Relaxed point defects in SrNbO3 (Pm-3m)

Each is one defect in a periodic cell, named by the atoms that it adds and removes. Nearby atoms may have rearranged, and its site needn't be the most stable one. Unless it was free, the lattice is the bulk crystal's, which may come from another functional.

One O vacancy (Nb12O35Sr12, net moment 2.2 μB), relaxed in r2SCAN:
59
Lattice="4.0378 8.0757 4.0378 4.0378 4.0378 -8.0757 -8.0757 4.0378 4.0378" pbc="T T T"
O 2.105 4.025 -6.057
Nb 2.203 6.057 -6.054
O 0.028 6.056 -6.032
Sr 0.027 4.061 -4.074
O 2.119 6.056 -4.023
Sr 0 8.076 -4.038
Sr 4.036 8.105 -4.012
O 2.03 10.098 -4.034
O 6.057 10.095 -4.038
O -0.001 6.095 -2.065
O -1.991 4.035 -2.021
O 2.019 4.038 -2.019
Nb -2.027 6.055 -2.028
Nb 2.022 6.063 -2.018
O -2.108 8.062 -2.018
O 2.023 8.08 -2.017
Nb -2.203 10.094 -2.022
O -0.028 10.095 -2.044
Nb 1.983 10.1 -2.015
O 4.03 10.131 -1.982
Nb 6.063 10.092 -2.012
O 2.019 12.114 -2.019
O -1.946 2.021 -0.015
Sr -4.003 4.006 0.026
Sr 0 4.058 -0.027
O -6.011 6.052 -0.003
O -2.019 6.057 0
O 1.974 6.061 0.003
Sr -4.038 8.055 0.027
Sr -0.035 8.107 -0.026
Sr 4.038 8.076 0
O -2.092 10.092 0.015
O 1.966 10.094 -0.007
Sr -0.03 12.091 -0.026
O 2.008 14.129 -0.004
O 4.042 10.096 1.916
O -1.93 4.051 2.018
O 1.933 4.05 2.019
Nb -6.06 6.051 2.018
Nb -2.011 6.059 2.028
O -0.002 6.146 2.032
Nb 2.013 6.06 2.012
O -2.047 8.079 2.021
O 2.05 8.081 2.018
Nb -2.024 10.093 2.027
O 0 10.095 2.019
Nb 2.024 10.096 2.01
O -2.05 12.108 2.02
O 0.002 14.043 2.006
O -4.037 6.019 2.065
O -4.042 10.094 2.122
O -6.157 6.058 4.023
O -1.966 10.095 4.045
Sr -4.065 8.052 4.074
Sr 0.03 8.098 4.063
O -4.03 10.058 6.02
Nb -1.983 10.089 6.053
O -2.023 12.109 6.055
Sr -4.036 12.084 8.05
